Relaxed structures: P63/mmc AlTi4N3(0001) on Pnma Sb2Se3(101)

17 cells of AlTi4N3(0001) on 2 of Sb2Se3(101), with [5-4-10] along [010]; the film is strained by +2.8% and −0.7% in the plane and −0.6% along its normal. The learned potential PET-MAD placed the film on the substrate, for up to three pairs of terminations. DFT then relaxed up to 6 Å on each side of the interface, with the rest of the substrate held and the rest of the film rigid, and the same atoms of each slab alone.

The interface (17 Al, 51 N, 48 Sb, 72 Se and 68 Ti atoms), relaxed in r2SCAN+rVV10:
256
Lattice="7.983 0 0 0 16.7098 0 0 0 50.4" pbc="T T F"
Se 2.996 14.915 6.863
Se 6.988 14.915 6.863
Se 0.999 11.791 8.121
Se 4.99 11.791 8.121
Sb 1.002 14.415 8.52
Sb 4.993 14.415 8.52
Se 0.988 8.284 8.559
Se 4.98 8.284 8.559
Sb 2.983 6.592 9.02
Sb 6.975 6.592 9.02
Sb 2.994 11.035 9.948
Sb 6.986 11.035 9.948
Se 0.995 4.117 9.984
Se 4.986 4.117 9.984
Sb 2.987 1.997 10.598
Sb 6.978 1.997 10.598
Se 2.996 13.41 10.958
Se 6.988 13.41 10.958
Se 0.995 0.184 11.323
Se 4.987 0.184 11.323
Se 2.987 6.963 11.617
Se 6.979 6.963 11.617
Se 1.001 10.396 12.132
Se 4.993 10.396 12.132
Sb 0.987 5.099 12.363
Sb 4.979 5.099 12.363
Se 2.994 2.97 12.993
Se 6.985 2.97 12.993
Sb 0.998 12.845 13.009
Sb 4.989 12.845 13.009
Sb 0.998 0.626 13.974
Sb 4.989 0.626 13.974
Se 2.994 15.548 14.136
Se 6.985 15.548 14.136
Sb 2.994 9.497 14.474
Sb 6.985 9.497 14.474
Se 2.994 12.143 14.851
Se 6.985 12.143 14.851
Se 2.994 6.311 15.046
Se 6.985 6.311 15.046
Se 0.998 9.389 16.267
Se 4.989 9.389 16.267
Se 0.998 3.556 16.461
Se 4.989 3.556 16.461
Sb 0.998 6.202 16.838
Sb 4.989 6.202 16.838
Se 0.998 0.151 17.176
Se 4.989 0.151 17.176
Sb 2.994 15.073 17.339
Sb 6.985 15.073 17.339
Sb 2.994 2.855 18.303
Sb 6.985 2.855 18.303
Se 0.998 12.729 18.319
Se 4.989 12.729 18.319
Sb 2.994 10.597 18.935
Sb 6.985 10.597 18.935
Se 2.994 5.293 19.211
Se 6.985 5.293 19.211
Se 0.998 8.777 19.692
Se 4.989 8.777 19.692
Se 2.994 15.53 19.972
Se 6.985 15.53 19.972
Se 0.998 2.304 20.453
Se 4.989 2.304 20.453
Sb 0.998 13.71 20.729
Sb 4.989 13.71 20.729
Se 2.994 11.578 21.345
Se 6.985 11.578 21.345
Sb 0.998 4.742 21.36
Sb 4.989 4.742 21.36
Sb 0.998 9.234 22.325
Sb 4.989 9.234 22.325
Se 2.994 7.446 22.488
Se 6.985 7.446 22.488
Sb 2.994 1.395 22.826
Sb 6.985 1.395 22.826
Se 2.994 4.041 23.203
Se 6.985 4.041 23.203
Se 2.994 14.918 23.397
Se 6.985 14.918 23.397
Se 0.998 1.286 24.618
Se 4.989 1.286 24.618
Se 0.998 12.164 24.812
Se 4.989 12.164 24.812
Sb 0.998 14.809 25.189
Sb 4.989 14.809 25.189
Se 0.998 8.759 25.527
Se 4.989 8.759 25.527
Sb 2.994 6.971 25.69
Sb 6.985 6.971 25.69
Se 1.004 4.692 26.563
Se 5.035 4.707 26.675
Sb 2.994 11.462 26.654
Sb 6.985 11.462 26.654
Sb 3.004 2.114 27.518
Se 6.966 13.967 27.522
Sb 6.979 2.165 27.612
Se 3.047 13.882 27.704
Se 4.968 0.522 28.312
Se 7.038 7.447 28.338
Se 3.01 7.462 28.334
Se 1.018 0.533 28.414
Se 1.044 10.918 28.857
Se 5.096 11.149 28.921
Sb 1.175 5.491 28.975
Sb 4.922 5.508 29.098
Sb 0.927 13.522 29.209
Se 3.076 3.553 29.736
Se 6.961 3.577 29.812
Sb 6.799 9.575 29.884
Sb 6.129 1.145 31.883
Sb 5.809 14.367 31.892
Sb 0.909 2.082 31.995
Sb 1.774 9.121 32.004
Se 0.978 5.936 32.31
Se 5.016 8.148 32.338
Se 7.094 11.239 32.346
Se 2.979 12.883 32.294
Se 0.525 15.144 32.319
Se 3.434 16.44 32.295
Ti 4.1 14.581 34.15
Ti 4.561 0.824 34.246
Ti 5.057 3.733 34.243
Ti 7.888 4.707 34.208
Ti 2.705 5.699 34.219
Ti 5.514 6.693 34.248
Ti 0.419 7.652 34.181
Ti 6.029 9.658 34.214
Ti 0.798 10.589 34.204
Ti 1.314 13.614 34.214
Ti 6.921 15.591 34.239
Ti 1.723 16.54 34.179
Ti 7.373 1.808 34.309
Ti 2.225 2.76 34.286
Ti 3.196 8.676 34.252
Ti 3.59 11.615 34.253
Ti 6.433 12.629 34.275
N 3.357 4.091 35.336
N 6.159 5.037 35.333
N 3.826 7.01 35.344
N 6.633 8.003 35.331
N 4.296 9.975 35.324
N 1.925 11.929 35.343
N 4.714 12.924 35.333
N 7.541 13.922 35.341
N 2.373 14.908 35.313
N 5.175 15.903 35.334
N 0.025 0.171 35.362
N 2.844 1.139 35.355
N 5.663 2.144 35.396
N 0.54 3.099 35.394
N 1.002 6.028 35.384
N 1.458 8.98 35.377
N 7.099 10.967 35.395
Ti 7.253 6.377 36.54
Ti 4.913 8.351 36.539
Ti 0.227 12.29 36.545
Ti 3.034 13.274 36.538
Ti 5.828 14.253 36.541
Ti 0.661 15.227 36.547
Ti 3.469 16.206 36.541
Ti 6.296 0.488 36.58
Ti 1.144 1.444 36.571
Ti 3.965 2.468 36.567
Ti 6.791 3.462 36.563
Ti 1.643 4.412 36.561
Ti 4.448 5.388 36.552
Ti 2.111 7.365 36.554
Ti 7.725 9.315 36.55
Ti 2.567 10.306 36.56
Ti 5.37 11.287 36.558
N 4.578 0.802 37.802
N 7.4 1.798 37.814
N 2.24 2.772 37.813
N 5.061 3.757 37.814
N 7.888 4.747 37.807
N 2.72 5.729 37.807
N 5.538 6.71 37.803
N 0.368 7.688 37.797
N 3.186 8.671 37.805
N 6.008 9.656 37.802
N 0.831 10.64 37.796
N 3.649 11.627 37.799
N 6.468 12.611 37.796
N 1.301 13.594 37.797
N 4.116 14.576 37.798
N 6.935 15.552 37.801
N 1.769 16.532 37.806
Ti 0.049 0.155 39.043
Ti 2.867 1.137 39.043
Ti 5.684 2.12 39.043
Ti 0.519 3.103 39.043
Ti 3.336 4.086 39.043
Ti 6.154 5.069 39.043
Ti 0.989 6.052 39.043
Ti 3.806 7.035 39.043
Ti 6.623 8.018 39.043
Ti 1.458 9.001 39.043
Ti 4.276 9.984 39.043
Ti 7.093 10.967 39.043
Ti 1.928 11.95 39.043
Ti 4.745 12.933 39.043
Ti 7.563 13.916 39.043
Ti 2.397 14.898 39.043
Ti 5.215 15.882 39.043
N 6.316 0.487 40.232
N 1.151 1.47 40.232
N 3.968 2.453 40.232
N 6.785 3.436 40.232
N 1.62 4.419 40.232
N 4.438 5.402 40.232
N 7.255 6.385 40.232
N 2.09 7.368 40.232
N 4.907 8.351 40.232
N 7.725 9.334 40.232
N 2.559 10.316 40.232
N 5.377 11.299 40.232
N 0.211 12.282 40.232
N 3.029 13.265 40.232
N 5.846 14.248 40.232
N 0.681 15.231 40.232
N 3.498 16.214 40.232
Ti 4.598 0.821 41.371
Ti 7.416 1.804 41.371
Ti 2.25 2.786 41.371
Ti 5.068 3.769 41.371
Ti 7.885 4.752 41.371
Ti 2.72 5.735 41.371
Ti 5.537 6.718 41.371
Ti 0.372 7.701 41.371
Ti 3.189 8.684 41.371
Ti 6.007 9.667 41.371
Ti 0.841 10.65 41.371
Ti 3.659 11.633 41.371
Ti 6.476 12.616 41.371
Ti 1.311 13.599 41.371
Ti 4.128 14.582 41.371
Ti 6.946 15.565 41.371
Ti 1.78 16.547 41.371
Al 0.088 0.19 43.582
Al 2.906 1.173 43.582
Al 5.723 2.156 43.582
Al 0.558 3.139 43.582
Al 3.375 4.122 43.582
Al 6.193 5.105 43.582
Al 1.027 6.088 43.582
Al 3.845 7.071 43.582
Al 6.662 8.053 43.582
Al 1.497 9.037 43.582
Al 4.314 10.019 43.582
Al 7.132 11.002 43.582
Al 1.966 11.985 43.582
Al 4.784 12.968 43.582
Al 7.601 13.951 43.582
Al 2.436 14.934 43.582
Al 5.253 15.917 43.582

The strained slab of P63/mmc AlTi4N3(0001) alone (17 Al, 51 N and 68 Ti atoms), relaxed in r2SCAN+rVV10:
136
Lattice="7.983 0 0 0 16.7098 0 0 0 22.4" pbc="T T F"
Ti 4.603 0.785 6.539
Ti 7.421 1.768 6.539
Ti 2.255 2.751 6.539
Ti 5.073 3.734 6.54
Ti 7.89 4.717 6.539
Ti 2.725 5.7 6.539
Ti 5.542 6.683 6.539
Ti 0.377 7.665 6.539
Ti 3.194 8.649 6.539
Ti 6.012 9.631 6.539
Ti 0.847 10.614 6.539
Ti 3.664 11.597 6.539
Ti 6.482 12.58 6.539
Ti 1.316 13.563 6.539
Ti 4.134 14.546 6.539
Ti 6.951 15.529 6.539
Ti 1.786 16.512 6.539
N 0.068 0.136 7.638
N 2.886 1.119 7.638
N 5.704 2.101 7.638
N 0.538 3.084 7.638
N 3.356 4.067 7.638
N 6.173 5.05 7.638
N 1.008 6.033 7.638
N 3.825 7.016 7.638
N 6.643 7.999 7.638
N 1.477 8.982 7.638
N 4.295 9.965 7.638
N 7.112 10.948 7.638
N 1.947 11.931 7.638
N 4.764 12.914 7.638
N 7.582 13.897 7.638
N 2.416 14.88 7.638
N 5.234 15.862 7.638
Ti 6.335 0.471 8.847
Ti 1.169 1.454 8.847
Ti 3.987 2.437 8.847
Ti 6.804 3.42 8.847
Ti 1.639 4.403 8.847
Ti 4.456 5.386 8.847
Ti 7.274 6.369 8.847
Ti 2.108 7.351 8.847
Ti 4.926 8.334 8.847
Ti 7.743 9.317 8.847
Ti 2.578 10.3 8.847
Ti 5.395 11.283 8.847
Ti 0.23 12.266 8.847
Ti 3.047 13.249 8.847
Ti 5.865 14.232 8.847
Ti 0.7 15.215 8.847
Ti 3.517 16.198 8.847
N 4.614 0.799 10.102
N 7.432 1.782 10.102
N 2.266 2.765 10.102
N 5.084 3.748 10.102
N 7.901 4.731 10.102
N 2.736 5.714 10.102
N 5.553 6.697 10.102
N 0.388 7.679 10.102
N 3.205 8.662 10.102
N 6.023 9.645 10.102
N 0.857 10.628 10.102
N 3.675 11.611 10.102
N 6.492 12.594 10.102
N 1.327 13.577 10.102
N 4.144 14.56 10.102
N 6.962 15.543 10.102
N 1.796 16.526 10.102
Ti 0.074 0.143 11.33
Ti 2.892 1.126 11.33
Ti 5.709 2.109 11.33
Ti 0.544 3.092 11.33
Ti 3.361 4.075 11.33
Ti 6.179 5.058 11.33
Ti 1.013 6.041 11.33
Ti 3.831 7.024 11.33
Ti 6.648 8.007 11.33
Ti 1.483 8.989 11.33
Ti 4.301 9.972 11.33
Ti 7.118 10.955 11.33
Ti 1.953 11.938 11.33
Ti 4.77 12.921 11.33
Ti 7.588 13.904 11.33
Ti 2.422 14.887 11.33
Ti 5.24 15.87 11.33
N 6.341 0.476 12.519
N 1.175 1.458 12.519
N 3.993 2.442 12.519
N 6.81 3.424 12.519
N 1.645 4.407 12.519
N 4.463 5.39 12.519
N 7.28 6.373 12.519
N 2.115 7.356 12.519
N 4.932 8.339 12.519
N 7.75 9.322 12.519
N 2.584 10.305 12.519
N 5.402 11.288 12.519
N 0.236 12.271 12.519
N 3.054 13.254 12.519
N 5.871 14.237 12.519
N 0.706 15.22 12.519
N 3.523 16.203 12.519
Ti 4.623 0.809 13.658
Ti 7.44 1.792 13.658
Ti 2.275 2.775 13.658
Ti 5.093 3.758 13.658
Ti 7.91 4.741 13.658
Ti 2.745 5.724 13.658
Ti 5.562 6.707 13.658
Ti 0.397 7.69 13.658
Ti 3.214 8.672 13.658
Ti 6.032 9.655 13.658
Ti 0.866 10.638 13.658
Ti 3.684 11.621 13.658
Ti 6.501 12.604 13.658
Ti 1.336 13.587 13.658
Ti 4.153 14.57 13.658
Ti 6.971 15.553 13.658
Ti 1.805 16.536 13.658
Al 0.113 0.179 15.869
Al 2.93 1.161 15.869
Al 5.748 2.144 15.869
Al 0.583 3.127 15.869
Al 3.4 4.11 15.869
Al 6.218 5.093 15.869
Al 1.052 6.076 15.869
Al 3.87 7.059 15.869
Al 6.687 8.042 15.869
Al 1.522 9.025 15.869
Al 4.339 10.008 15.869
Al 7.157 10.991 15.869
Al 1.991 11.974 15.869
Al 4.809 12.957 15.869
Al 7.626 13.94 15.869
Al 2.461 14.923 15.869
Al 5.278 15.905 15.869
